Relaxed point defects in Ga5As3Te3 (Pmm2)

Each is one defect in a periodic cell, named by the atoms that it adds and removes. Nearby atoms may have rearranged, and its site needn't be the most stable one. Unless it was free, the lattice is the bulk crystal's, which may come from another functional.

One Te vacancy (As15Ga25Te14, charge -2), relaxed in r2SCAN+rVV10:
54
Lattice="8.125 0 -5.7856 0 12.2269 0 4.0625 0 11.5711" pbc="T T T"
Ga 8.121 0.006 -5.714
Ga 8.107 4.65 -5.219
Ga 8.141 7.572 -5.196
As 8.119 2.08 -4.41
As 8.118 10.151 -4.417
Ga 6.152 1.895 -2.962
Ga 6.155 10.319 -2.97
Te 6.112 4.161 -1.574
Te 6.113 8.049 -1.578
As 6.077 12.218 -1.427
Ga 4.015 8.201 0.047
Ga 4.038 12.225 -0.027
Ga 8.11 12.221 -0.029
Ga 4.012 4.024 0.051
Ga 8.11 4.026 0.137
Ga 8.108 8.198 0.127
As 4.04 1.98 1.451
As 8.139 1.956 1.46
As 4.042 10.243 1.451
As 8.138 10.259 1.462
Te 3.799 6.114 1.571
Te 8.137 6.116 1.64
Ga 1.955 1.901 2.824
Ga 6.084 1.922 2.841
Ga 1.953 10.329 2.815
Ga 6.084 10.301 2.842
Ga 10.176 1.942 2.901
Ga 10.174 10.256 2.904
Te 1.998 4.167 4.2
Te 6.097 4.168 4.213
Te 10.226 4.162 4.236
Te 2.002 8.059 4.197
Te 6.098 8.052 4.214
Te 10.234 8.045 4.253
As 2.034 12.223 4.364
As 6.098 12.224 4.358
As 10.177 12.215 4.364
Ga 4.059 12.225 5.771
Ga 8.145 12.225 5.768
Ga 4.048 4.042 5.886
Ga 8.195 4.017 5.853
Ga 4.048 8.193 5.883
Ga 8.194 8.209 5.859
As 4.065 1.976 7.232
As 8.133 1.976 7.24
As 4.065 10.25 7.241
As 8.13 10.25 7.243
Te 4.218 6.119 7.398
Te 8.431 6.111 7.354
Ga 6.098 1.96 8.667
Ga 6.097 10.263 8.675
Te 6.033 4.17 10.038
Te 6.044 8.043 10.028
As 6.069 12.226 10.137

One As vacancy (As14Ga25Te15, charge -3), loosely relaxed in r2SCAN+rVV10:
54
Lattice="8.125 0 -5.7856 0 12.2269 0 4.0625 0 11.5711" pbc="T T T"
Ga 8.101 8.176 -5.632
Ga 8.185 3.932 -5.535
As 8.053 10.254 -4.338
As 8.286 1.875 -4.183
Te 8.146 6.094 -4.108
Ga 6.158 1.851 -2.921
Ga 6.033 10.323 -2.937
Te 6.129 4.134 -1.554
Te 6.042 8.064 -1.522
As 2.038 0.004 -1.4
As 6.193 12.184 -1.393
Ga 8.646 12.009 -0.318
Ga 4.15 12.201 -0.028
Ga 8.194 3.92 0.099
Ga 8.114 8.208 0.148
Ga 4.112 4.023 0.177
Ga 4.02 8.299 0.193
As 8.218 1.824 1.359
As 4.143 1.933 1.465
As 8.075 10.262 1.477
Te 8.152 6.046 1.555
Te 4.021 6.147 1.645
As 3.924 10.333 1.564
Ga 6.217 1.839 2.803
Ga 10.177 1.957 2.838
Ga 10.123 10.299 2.841
Ga 6.034 10.351 2.86
Ga 1.74 10.954 3.091
Ga 2.387 1.213 3.178
Te 2.088 3.81 4.185
Te 6.149 4.145 4.199
Te 10.13 8.047 4.244
Te 6.047 8.056 4.211
Te 1.985 8.425 4.201
As 10.148 0.015 4.343
Te 10.221 4.159 4.303
As 6.021 0.011 4.409
Ga 3.606 0.266 5.475
Ga 8.089 0.012 5.734
Ga 12.147 0.02 5.789
Ga 8.133 4.026 5.921
Ga 4.085 4.062 5.906
Ga 8.06 8.212 5.899
Ga 4.007 8.331 5.897
As 8.052 10.269 7.24
As 3.977 10.439 7.15
As 4.106 2.015 7.262
As 8.154 1.962 7.263
Te 4.03 6.194 7.348
Te 8.12 6.125 7.409
Ga 5.981 10.363 8.606
Ga 6.115 1.933 8.676
Te 6.063 8.097 10.011
Te 6.12 4.18 10.067

One As vacancy (As14Ga25Te15, charge -1), loosely relaxed in r2SCAN+rVV10:
54
Lattice="8.125 0 -5.7856 0 12.2269 0 4.0625 0 11.5711" pbc="T T T"
Ga 8.03 8.264 -5.644
Ga 8.326 2.133 -4.573
As 8.151 10.333 -4.357
Te 7.45 6.077 -4.342
Ga 6.243 2.207 -3.184
Ga 6.135 10.394 -2.923
As 6.107 0.198 -1.582
Te 5.977 4.273 -1.455
Te 6.06 8.139 -1.518
Te 1.531 3.798 -0.89
Ga 4.113 0.082 -0.082
Ga 8.082 0.054 -0.129
Ga 8.079 4.062 0.138
Ga 8.105 8.214 0.14
Ga 3.926 4 0.178
Ga 4.056 8.259 0.184
As 8.156 1.967 1.404
As 8.109 10.319 1.379
As 4.151 1.969 1.516
As 4.077 10.342 1.454
Te 8.31 6.147 1.659
Te 3.739 6.158 1.651
Ga 6.179 1.933 2.842
Ga 2.034 1.995 2.789
Ga 6.12 10.358 2.838
Ga 10.125 10.38 2.792
Ga 10.129 1.973 2.858
Ga 2.047 10.375 2.867
Te 10.214 8.084 4.064
Te 6.062 4.215 4.164
Te 2.024 8.092 4.237
Te 6.114 8.061 4.157
As 10.147 0.015 4.334
Te 10.248 4.12 4.253
Te 2.023 4.215 4.277
As 6.123 0.03 4.374
As 2.048 0.077 4.351
Ga 8.169 3.94 5.73
Ga 8.215 8.339 5.732
Ga 4.072 0.033 5.752
Ga 8.131 0.086 5.805
Ga 4.077 4.029 5.914
Ga 4.104 8.192 5.903
Te 8.557 6.172 7.225
As 4.081 10.267 7.22
As 8.167 10.276 7.221
As 4.06 1.978 7.264
As 8.05 2.076 7.307
Te 4.585 6.104 7.405
Ga 6.121 10.228 8.625
Ga 6.026 1.977 8.772
Te 6.079 8 10.098
As 6.137 12.146 10.093
Ga 4.095 0.106 11.503

One As vacancy (As14Ga25Te15, charge -4, atomic moments summing to 0.6 μB), relaxed in r2SCAN+rVV10:
54
Lattice="8.125 0 -5.7856 0 12.2269 0 4.0625 0 11.5711" pbc="T T T"
Ga 8.143 3.943 -5.575
Ga 8.096 8.224 -5.626
As 8.126 10.265 -4.294
As 8.248 1.908 -4.211
Te 8.14 6.102 -4.154
Ga 6.067 10.347 -2.955
Ga 6.139 1.856 -2.939
Te 6.082 8.076 -1.557
Te 6.139 4.13 -1.547
As 2.038 0 -1.395
As 6.18 12.203 -1.398
Ga 8.676 12.112 -0.395
Ga 4.145 12.215 -0.004
Ga 8.208 3.971 0.132
Ga 8.138 8.218 0.148
Ga 4.123 3.978 0.177
Ga 4.069 8.286 0.164
As 8.188 1.857 1.365
As 8.104 10.308 1.422
As 4.077 1.934 1.513
As 3.964 10.302 1.546
Te 4.043 6.132 1.61
Te 8.108 6.09 1.609
Ga 6.18 1.855 2.799
Ga 10.162 1.938 2.823
Ga 10.125 10.309 2.821
Ga 6.076 10.352 2.825
Ga 1.891 10.895 3.213
Ga 2.233 1.276 3.294
Te 2.083 3.985 4.212
Te 6.108 4.145 4.222
Te 6.043 8.068 4.223
Te 10.127 8.065 4.238
Te 2.011 8.236 4.215
As 10.156 0.008 4.347
Te 10.184 4.157 4.261
As 6.024 0.005 4.388
Ga 3.571 0.165 5.412
Ga 8.084 0.012 5.718
Ga 12.156 0.009 5.806
Ga 4.054 4.04 5.942
Ga 8.116 4.02 5.912
Ga 8.061 8.222 5.898
Ga 3.995 8.276 5.925
As 4.08 1.952 7.231
As 8.066 10.277 7.24
As 3.993 10.399 7.152
As 8.129 1.959 7.256
Te 8.142 6.126 7.396
Te 4.092 6.159 7.401
Ga 5.992 10.352 8.612
Ga 6.077 1.919 8.662
Te 6.076 8.095 10.023
Te 6.122 4.153 10.065

One Ga vacancy (As15Ga24Te15, charge -3), relaxed in r2SCAN+rVV10:
54
Lattice="8.125 0 -5.7856 0 12.2269 0 4.0625 0 11.5711" pbc="T T T"
Ga 8.138 3.943 -5.564
Ga 8.138 8.294 -5.57
As 8.131 1.753 -4.482
As 8.137 10.473 -4.473
Te 8.121 6.12 -4.16
Ga 6.199 1.92 -2.983
Ga 6.202 10.304 -2.982
Te 6.091 4.163 -1.553
Te 6.089 8.06 -1.551
As 6.086 12.223 -1.438
As 1.84 12.222 -1.272
Ga 3.989 0 -0.106
Ga 8.108 0.003 -0.034
Ga 4.049 4.009 0.131
Ga 8.112 4.034 0.13
Ga 4.046 8.215 0.129
Ga 8.115 8.203 0.129
As 4.035 1.946 1.465
As 8.123 1.968 1.468
As 4.036 10.276 1.463
As 8.127 10.266 1.469
Te 4.078 6.112 1.617
Te 8.135 6.118 1.637
Ga 1.923 1.921 2.814
Ga 1.929 10.293 2.817
Ga 10.13 1.836 2.944
Ga 6.068 1.911 2.854
Ga 6.07 10.305 2.852
Ga 10.136 10.399 2.946
Te 2.034 4.155 4.241
Te 6.094 4.16 4.243
Te 10.177 4.16 4.245
Te 2.038 8.055 4.242
Te 6.091 8.057 4.244
Te 10.178 8.072 4.241
As 2.031 12.22 4.356
As 6.09 12.221 4.373
As 10.346 0.005 4.507
Ga 8.208 0.009 5.696
Ga 4.047 0.002 5.786
Ga 4.055 3.995 5.938
Ga 8.148 4.003 5.923
Ga 4.053 8.234 5.941
Ga 8.147 8.231 5.919
As 8.142 1.95 7.26
As 4.064 1.954 7.296
As 4.068 10.276 7.296
As 8.149 10.286 7.252
Te 4.056 6.113 7.41
Te 8.088 6.119 7.397
Ga 6.135 1.823 8.723
Ga 6.144 10.405 8.715
Te 6.089 4.156 10.02
Te 6.088 8.073 10.016

One interstitial Te atom (As15Ga25Te16, charge -2), loosely relaxed in r2SCAN+rVV10:
56
Lattice="8.125 0 -5.7856 0 12.2269 0 4.0625 0 11.5711" pbc="T T T"
Ga 8.027 4.028 -5.599
Ga 7.848 8.008 -5.563
As 8.085 1.942 -4.313
As 8.069 10.213 -4.348
Ga 6.051 1.921 -2.938
Ga 6.052 10.321 -2.949
Te 6.083 4.185 -1.588
Te 6.06 8.096 -1.519
As 6.041 0.011 -1.443
Ga 8.083 0.034 -0.083
Ga 4.019 12.211 -0.03
Ga 4.03 4.017 0.087
Ga 8.12 4.047 0.094
Ga 3.951 8.196 0.083
Ga 8.107 8.231 0.124
As 4.053 1.959 1.436
As 8.144 1.977 1.421
As 4.022 10.247 1.44
As 8.105 10.323 1.4
Te 0.96 5.928 1.611
Te 4.407 6.116 1.569
Te 8.258 6.126 1.617
Ga 2.015 1.945 2.841
Ga 6.102 1.929 2.822
Ga 10.194 1.944 2.823
Ga 1.972 10.329 2.823
Ga 6.073 10.283 2.813
Ga 10.158 10.379 2.762
Te 10.123 8.128 3.916
Te 10.182 4.19 4.115
Te 6.112 4.13 4.196
Te 2.023 8.092 4.216
Te 6.127 8.076 4.197
As 2.025 0.018 4.335
As 10.157 0.022 4.325
Te 2.102 4.146 4.278
As 6.124 12.222 4.296
Ga 4.099 0.014 5.688
Ga 8.128 12.204 5.753
Ga 12.168 12.195 5.767
Ga 4.141 3.987 5.932
Ga 8.248 8.063 5.906
Ga 4.095 8.256 5.859
Ga 8.175 4.168 5.958
Te 9.98 6.297 7.055
As 4.126 1.921 7.227
As 8.136 1.981 7.184
As 8.097 10.203 7.202
As 4.085 10.314 7.189
Te 6.87 6.093 7.285
Te 3.803 6.154 7.402
Ga 6.152 1.88 8.632
Ga 6.091 10.262 8.641
Te 6.023 4.073 10.052
Te 5.927 8.07 10.06
As 6.074 12.193 10.135

One interstitial Te atom (As15Ga25Te16, charge -1, atomic moments summing to 0.5 μB), loosely relaxed in r2SCAN+rVV10:
56
Lattice="8.125 0 -5.7856 0 12.2269 0 4.0625 0 11.5711" pbc="T T T"
Ga 8.12 3.945 -5.644
Ga 7.881 8.059 -5.603
As 8.106 1.901 -4.317
As 8.08 10.205 -4.337
Ga 6.065 1.933 -2.941
Ga 6.068 10.31 -2.928
Te 6.1 4.194 -1.587
Te 6.07 8.097 -1.487
As 6.056 0.019 -1.447
Ga 8.091 0.034 -0.066
Ga 4.024 12.215 -0.047
Ga 4.058 4.022 0.088
Ga 8.118 4.037 0.105
Ga 3.975 8.206 0.111
Ga 8.119 8.232 0.147
As 4.05 1.957 1.423
As 8.149 1.978 1.439
As 4.021 10.264 1.444
As 8.105 10.32 1.418
Te 0.838 5.96 1.56
Te 4.342 6.111 1.589
Te 8.228 6.115 1.62
Ga 2.027 1.925 2.846
Ga 6.094 1.913 2.809
Ga 10.194 1.969 2.849
Ga 1.985 10.307 2.839
Ga 6.067 10.296 2.821
Ga 10.16 10.376 2.763
Te 10.139 8.123 3.96
Te 2.066 4.15 4.246
Te 6.093 4.134 4.166
Te 10.169 4.205 4.226
Te 2.018 8.066 4.223
Te 6.122 8.076 4.19
As 2.021 0.003 4.34
As 6.115 -0.001 4.31
As 10.162 0.024 4.32
Ga 4.087 0.005 5.701
Ga 8.136 12.215 5.738
Ga 12.168 12.173 5.751
Ga 4.104 3.974 5.885
Ga 8.101 4.135 5.95
Ga 8.235 8.13 5.885
Ga 4.086 8.236 5.851
Te 9.948 6.341 7.114
As 4.103 1.931 7.222
As 8.136 1.979 7.191
As 8.12 10.233 7.211
As 4.084 10.293 7.185
Te 6.936 6.13 7.27
Te 3.795 6.108 7.369
Ga 6.137 1.875 8.616
Ga 6.096 10.27 8.621
Te 6.065 4.087 10.014
Te 5.971 8.081 10.052
As 6.076 12.193 10.122

One interstitial As atom (As16Ga25Te15, charge +1), loosely relaxed in r2SCAN+rVV10:
56
Lattice="8.125 0 -5.7856 0 12.2269 0 4.0625 0 11.5711" pbc="T T T"
Ga 8.13 12.185 -5.711
Ga 8.088 3.999 -5.617
Ga 8.13 8.167 -5.558
As 8.116 1.939 -4.251
As 8.139 10.215 -4.225
Te 8.176 6.063 -4.085
Ga 6.063 1.851 -2.88
Ga 6.085 10.267 -2.856
Te 6.069 4.089 -1.529
Te 6.086 7.995 -1.541
As 2.028 12.194 -1.338
As 6.083 12.176 -1.344
Ga 8.128 12.182 0.037
Ga 4.05 12.184 0.064
Ga 8.096 3.907 0.166
Ga 4.055 3.971 0.173
Ga 4.066 8.179 0.16
Ga 8.065 8.192 0.186
As 4.072 1.926 1.532
As 8.144 1.89 1.546
As 4.057 10.206 1.536
As 8.126 10.222 1.528
Te 7.441 6.048 1.572
Te 3.947 6.089 1.671
Te 10.224 5.248 2.346
Ga 2.031 1.87 2.925
Ga 6.107 1.863 2.924
Ga 10.15 10.228 2.941
Ga 6.091 10.277 2.916
Ga 10.159 1.812 2.987
Ga 2.037 10.221 2.967
Te 2.024 4.141 4.303
Te 6.07 4.089 4.282
Te 6.089 8.032 4.271
Te 2.022 7.945 4.378
Te 10.133 8.049 4.37
As 2.04 12.168 4.434
As 6.094 12.177 4.428
As 10.187 3.715 4.506
As 10.161 12.112 4.459
Ga 4.067 12.17 5.834
Ga 8.115 12.194 5.835
Ga 8.176 4.014 5.88
Ga 4.027 3.9 6.006
Ga 4.097 8.211 5.98
Ga 8.087 8.234 5.987
As 8.118 1.959 7.274
Te 4.884 6.067 7.311
As 4.062 10.223 7.342
As 8.099 10.257 7.345
As 4.058 1.872 7.354
Te 8.293 6.101 7.422
Ga 6.109 1.879 8.719
Ga 6.083 10.267 8.756
Te 6.079 4.125 10.088
Te 6.084 8.008 10.095

One interstitial As atom (As16Ga25Te15, charge +3), loosely relaxed in r2SCAN+rVV10:
56
Lattice="8.125 0 -5.7856 0 12.2269 0 4.0625 0 11.5711" pbc="T T T"
Ga 8.137 12.182 -5.715
Ga 8.061 3.989 -5.62
Ga 8.108 8.192 -5.525
As 8.112 1.934 -4.258
As 8.144 10.231 -4.2
Te 7.69 6.057 -4.108
Ga 6.075 1.834 -2.886
Ga 6.098 10.285 -2.843
Te 6.022 4.083 -1.557
Te 6.07 8.019 -1.519
Te 2.033 4.135 -1.411
Te 2.038 8.021 -1.384
As 2.034 12.201 -1.334
As 6.078 12.183 -1.336
Ga 8.125 12.171 0.021
Ga 8.05 3.853 0.09
Ga 4.044 12.188 0.06
Ga 4.094 3.91 0.203
Ga 4.106 8.241 0.2
Ga 8.073 8.189 0.175
As 8.131 1.879 1.525
As 8.132 10.216 1.513
As 4.065 1.899 1.563
As 4.06 10.239 1.566
Te 7.526 5.99 1.681
Te 4.362 6.085 1.666
Te 10.236 5.174 2.23
Ga 6.107 1.809 2.92
Ga 2.02 1.879 2.941
Ga 10.143 10.242 2.93
Ga 6.106 10.302 2.902
Ga 10.147 1.798 2.959
Ga 2.043 10.221 2.996
Te 6.066 4.053 4.264
Te 2.014 4.194 4.272
Te 10.17 8.031 4.334
Te 6.123 8.063 4.25
As 10.167 3.758 4.432
Te 2.044 7.895 4.38
As 2.042 12.175 4.446
As 10.161 12.118 4.469
As 6.107 12.162 4.451
Ga 8.151 3.942 5.826
Ga 4.075 12.177 5.84
Ga 8.12 12.195 5.85
Ga 8.126 8.328 5.917
Ga 4.048 3.893 5.994
Ga 4.153 8.242 5.964
As 8.125 1.959 7.286
Te 8.007 6.112 7.34
As 4.068 1.88 7.36
Te 4.961 6.106 7.407
As 4.071 10.227 7.354
As 8.111 10.262 7.369
Ga 6.109 1.893 8.735
Ga 6.086 10.27 8.772

One interstitial As atom (As16Ga25Te15, charge -1), loosely relaxed in r2SCAN+rVV10:
56
Lattice="8.125 0 -5.7856 0 12.2269 0 4.0625 0 11.5711" pbc="T T T"
Ga 8.105 3.978 -5.707
Ga 8.092 8.253 -5.706
As 8.114 1.946 -4.338
Te 8.411 6.115 -4.26
As 8.113 10.283 -4.334
Ga 6.082 1.921 -2.928
Ga 6.083 10.319 -2.924
Te 6.127 4.176 -1.57
Te 6.109 8.049 -1.597
As 6.104 0.008 -1.418
Ga 4.057 0.013 -0.04
Ga 8.155 12.226 -0.042
Ga 4.096 4.036 0.139
Ga 8.149 4.019 0.113
Ga 4.077 8.186 0.113
Ga 8.146 8.192 0.074
As 8.173 1.954 1.437
As 4.09 10.264 1.424
As 8.149 10.254 1.413
As 4.102 1.966 1.456
Te 4.096 6.12 1.637
Te 7.985 6.119 1.595
Ga 2.04 1.924 2.821
Ga 10.234 1.916 2.808
Ga 2.044 10.305 2.813
Ga 6.122 10.256 2.84
Ga 10.201 10.304 2.792
Ga 6.146 1.953 2.859
Te 10.192 4.134 4.154
Te 2.049 4.16 4.183
Te 6.196 4.187 4.237
Te 6.198 8.047 4.237
Te 2.058 8.06 4.163
Te 10.177 8.092 4.151
As 2.063 12.225 4.323
As 6.154 12.215 4.3
As 10.192 12.219 4.308
Ga 4.13 0.002 5.699
Ga 8.164 12.217 5.738
Ga 4.102 4.029 5.828
Ga 4.106 8.209 5.82
Ga 8.255 4.246 6.059
Ga 8.264 7.96 6.073
As 4.118 1.963 7.173
As 8.158 2.013 7.197
As 9.47 6.089 7.202
As 8.161 10.2 7.201
As 4.108 10.268 7.179
Te 3.499 6.122 7.278
Te 6.616 6.119 7.311
Ga 6.136 1.95 8.603
Ga 6.131 10.283 8.603
Te 6.083 8.078 10.042
As 6.11 0.004 10.088
Te 6.111 4.148 10.063
Ga 4.076 12.226 11.51

One interstitial As atom (As16Ga25Te15, charge -3), loosely relaxed in r2SCAN+rVV10:
56
Lattice="8.125 0 -5.7856 0 12.2269 0 4.0625 0 11.5711" pbc="T T T"
Ga 8.06 3.906 -5.615
As 8.092 10.165 -4.366
As 8.109 1.862 -4.311
Ga 6.054 1.895 -2.957
Ga 6.088 10.339 -2.968
Te 6.093 4.185 -1.658
Te 6.062 8.066 -1.605
As 6.059 0.008 -1.434
As 2.04 12.18 -1.444
Ga 8.112 0.047 -0.084
Ga 8.124 4.056 0.049
Ga 4.041 12.213 -0.021
Ga 4.072 4.034 0.079
Ga 3.966 8.172 0.059
Ga 8.085 8.225 0.091
As 4.093 1.975 1.437
As 8.168 2.001 1.414
As 4.065 10.232 1.423
As 8.114 10.322 1.376
Te 4.295 6.116 1.591
Te 8.168 6.112 1.588
Te 0.643 5.823 1.667
Ga 10.173 10.401 2.744
Ga 2.047 1.929 2.835
Ga 10.229 1.965 2.825
Ga 1.997 10.325 2.793
Ga 6.104 10.272 2.817
Ga 6.14 1.996 2.85
Te 10.068 8.133 3.841
Te 2.129 4.149 4.24
Te 10.213 4.195 4.157
Te 2.026 8.087 4.198
Te 6.143 8.051 4.203
As 2.061 0.006 4.333
As 6.15 0.015 4.272
As 10.168 0.032 4.325
Te 6.19 4.194 4.263
Ga 4.137 0.006 5.687
Ga 8.135 0.012 5.757
Ga 4.154 3.977 5.913
Ga 8.299 8.042 5.917
Ga 4.098 8.23 5.852
Ga 8.295 4.373 6.102
Ga 11.646 7.907 6.09
As 9.789 6.35 7.032
As 4.148 1.915 7.22
As 8.154 2.049 7.167
As 8.128 10.21 7.19
As 4.102 10.3 7.181
Te 3.731 6.121 7.38
Te 6.851 6.239 7.429
Ga 6.177 1.869 8.62
Ga 6.117 10.229 8.637
Te 6.039 4.053 10.066
Te 5.849 8.143 10.185
Ga 4.064 12.136 11.545

One interstitial As atom (As16Ga25Te15, charge -2, atomic moments summing to 0.6 μB), loosely relaxed in r2SCAN+rVV10:
56
Lattice="8.125 0 -5.7856 0 12.2269 0 4.0625 0 11.5711" pbc="T T T"
Ga 8.109 3.869 -5.661
As 8.115 1.84 -4.322
As 8.063 10.157 -4.349
Ga 6.064 1.927 -2.955
Ga 6.069 10.346 -2.937
Te 6.118 4.213 -1.639
Te 6.044 8.06 -1.596
As 6.06 0.032 -1.436
Ga 8.106 0.041 -0.074
Ga 4.039 12.226 -0.028
Ga 4.093 4.035 0.08
Ga 8.136 4.041 0.064
Ga 3.969 8.188 0.072
Ga 8.081 8.221 0.077
As 4.093 1.979 1.441
As 8.177 1.99 1.427
As 4.047 10.249 1.429
As 8.101 10.305 1.378
Te 0.621 5.86 1.621
Te 4.295 6.119 1.59
Te 8.18 6.118 1.576
Ga 10.16 10.36 2.733
Ga 2.047 1.916 2.833
Ga 10.242 1.944 2.819
Ga 6.141 1.986 2.848
Ga 1.987 10.291 2.806
Ga 6.087 10.286 2.82
Te 10.095 8.111 3.925
Te 2.109 4.144 4.226
Te 10.212 4.165 4.176
Te 2.024 8.056 4.202
Te 6.157 8.079 4.219
As 6.142 0.016 4.286
As 10.169 0.005 4.302
Te 6.202 4.195 4.257
As 2.043 12.213 4.326
Ga 8.145 0.038 5.743
Ga 4.12 12.208 5.685
Ga 4.099 8.203 5.846
Ga 4.154 3.971 5.879
Ga 8.295 8.098 5.949
Ga 8.288 4.39 6.091
Ga 11.665 7.926 6.113
As 9.753 6.341 7.094
As 4.147 1.914 7.197
As 8.161 2.076 7.162
As 4.102 10.271 7.179
As 8.126 10.255 7.203
Te 3.742 6.082 7.363
Te 6.856 6.282 7.394
Ga 6.175 1.891 8.607
Ga 6.109 10.229 8.646
Te 6.071 4.091 10.035
As 6.101 12.195 10.11
Te 5.854 8.136 10.198
Ga 4.056 12.118 11.52

One interstitial Ga atom (As15Ga26Te15, charge +3), loosely relaxed in r2SCAN+rVV10:
56
Lattice="8.125 0 -5.7856 0 12.2269 0 4.0625 0 11.5711" pbc="T T T"
As 8.129 1.956 -4.31
As 8.129 10.276 -4.308
Te 8.026 6.119 -4.106
Ga 6.096 1.93 -2.911
Ga 6.095 10.292 -2.913
Te 6.089 4.191 -1.567
Te 6.086 8.028 -1.571
As 2.041 12.225 -1.404
As 6.082 12.223 -1.429
Ga 4.066 0.004 -0.008
Ga 8.108 0.001 -0.046
Ga 8.124 3.92 0.058
Ga 4.083 4.029 0.144
Ga 4.078 8.204 0.138
Ga 8.118 8.307 0.057
Ga 0.153 4.044 0.219
Ga 0.154 8.19 0.219
As 8.104 1.943 1.467
As 4.059 1.971 1.468
As 4.057 10.26 1.464
As 8.105 10.283 1.465
Te 4.097 6.119 1.648
Te 7.843 6.113 1.564
Ga 10.148 6.124 2.716
Ga 10.149 1.859 2.801
Ga 10.15 10.374 2.799
Ga 2.036 1.918 2.874
Ga 6.072 1.906 2.872
Ga 2.037 10.308 2.873
Ga 6.071 10.316 2.867
Te 2.028 4.218 4.215
Te 6.078 4.175 4.221
Te 2.023 8.006 4.218
Te 6.075 8.045 4.215
As 10.155 0.002 4.381
Te 10.177 4.02 4.365
Te 10.177 8.216 4.37
As 2.032 12.225 4.378
As 6.09 12.222 4.374
Ga 4.061 0.006 5.762
Ga 8.109 0.004 5.768
Ga 4.038 3.929 5.859
Ga 4.036 8.306 5.856
Ga 8.009 4.03 5.982
Ga 8.003 8.204 5.976
As 4.084 1.952 7.266
As 8.127 1.957 7.264
As 4.084 10.283 7.264
As 8.126 10.275 7.259
Te 4.359 6.12 7.368
Te 8.103 6.119 7.452
Ga 6.108 1.924 8.687
Ga 6.109 10.303 8.682
Te 6.126 4.193 10.018
Te 6.122 8.031 10.011
Ga 4.076 0.002 11.55

One interstitial Ga atom (As15Ga26Te15, charge +1), loosely relaxed in r2SCAN+rVV10:
56
Lattice="8.125 0 -5.7856 0 12.2269 0 4.0625 0 11.5711" pbc="T T T"
Ga 8.108 8.181 -5.658
As 8.129 1.942 -4.29
As 8.111 10.243 -4.324
Te 8.184 6.153 -4.08
Ga 6.08 1.913 -2.912
Ga 6.078 10.295 -2.934
Te 6.045 4.188 -1.612
Te 6.082 8.043 -1.578
As 2.025 12.198 -1.393
As 6.085 12.21 -1.422
Ga 8.113 0.002 -0.019
Ga 8.097 3.976 0.04
Ga 4.061 12.222 -0.008
Ga 4.057 4.039 0.126
Ga 4.055 8.191 0.126
Ga 8.114 8.319 0.063
Ga 0.099 4.045 0.257
As 4.058 1.97 1.458
As 8.096 1.966 1.452
As 4.058 10.247 1.461
As 8.124 10.289 1.483
Te 4.099 6.117 1.644
Te 7.872 6.186 1.552
Ga 10.162 4.788 1.76
Ga 10.158 1.936 2.823
Ga 2.04 1.881 2.872
Ga 6.08 1.89 2.863
Ga 2.025 10.289 2.858
Ga 6.08 10.291 2.866
Ga 10.152 10.292 2.889
Te 2.028 4.198 4.144
Te 6.135 4.165 4.192
Te 2.029 8.018 4.22
Te 6.079 8.033 4.217
Te 10.151 8.017 4.203
As 10.154 0.002 4.362
As 2.035 12.198 4.383
As 6.093 12.207 4.371
Te 10.164 4.039 4.463
Ga 8.122 0.004 5.768
Ga 4.067 3.969 5.844
Ga 4.067 12.21 5.776
Ga 12.172 12.214 5.778
Ga 8.113 8.196 5.891
Ga 4.052 8.298 5.876
Ga 8.023 4.044 6.021
As 4.096 1.952 7.244
As 8.118 10.254 7.231
As 8.105 1.953 7.277
Te 4.333 6.168 7.341
As 4.063 10.274 7.283
Te 8.127 6.161 7.46
Ga 6.092 1.891 8.689
Ga 6.107 10.283 8.665
Te 6.081 4.169 10.022
Te 6.084 8.03 10.021

One interstitial Ga atom (As15Ga26Te15, charge +2, atomic moments summing to 0.4 μB), loosely relaxed in r2SCAN+rVV10:
56
Lattice="8.125 0 -5.7856 0 12.2269 0 4.0625 0 11.5711" pbc="T T T"
As 8.126 1.956 -4.302
As 8.129 10.267 -4.315
Te 8.01 6.134 -4.08
Ga 6.093 1.932 -2.906
Ga 6.097 10.293 -2.916
Te 6.077 4.198 -1.577
Te 6.106 8.026 -1.588
As 2.037 0.002 -1.396
As 6.084 12.224 -1.425
Ga 4.067 0.004 -0.008
Ga 8.108 0.011 -0.036
Ga 8.143 8.309 0.048
Ga 4.08 4.036 0.148
Ga 8.118 3.952 0.062
Ga 4.1 8.205 0.135
Ga 0.156 4.056 0.238
Ga 0.176 8.18 0.207
As 4.062 1.967 1.467
As 8.1 1.955 1.462
As 4.049 10.262 1.464
As 8.104 10.287 1.464
Te 7.828 6.138 1.582
Te 4.079 6.129 1.663
Ga 10.147 6.124 2.716
Ga 10.145 1.859 2.8
Ga 10.151 10.376 2.8
Ga 2.04 1.906 2.874
Ga 6.075 1.895 2.872
Ga 2.032 10.303 2.877
Ga 6.069 10.311 2.866
Te 2.015 4.214 4.187
Te 6.056 4.169 4.204
Te 2.041 7.991 4.195
Te 6.103 8.034 4.202
As 10.156 0.004 4.382
Te 10.181 4.015 4.368
Te 10.18 8.219 4.373
As 2.032 12.219 4.385
As 6.091 12.215 4.378
Ga 8.113 0.01 5.769
Ga 4.017 3.918 5.847
Ga 4.062 12.224 5.766
Ga 4.056 8.282 5.854
Ga 8.001 4.044 5.972
Ga 8.011 8.202 5.994
As 4.081 1.946 7.266
As 8.126 1.965 7.259
As 4.079 10.273 7.263
As 8.121 10.284 7.264
Te 4.359 6.086 7.373
Te 8.087 6.116 7.479
Ga 6.108 1.923 8.684
Ga 6.102 10.316 8.68
Te 6.116 4.187 10.013
Te 6.15 8.033 9.99
Ga 4.071 0.005 11.558
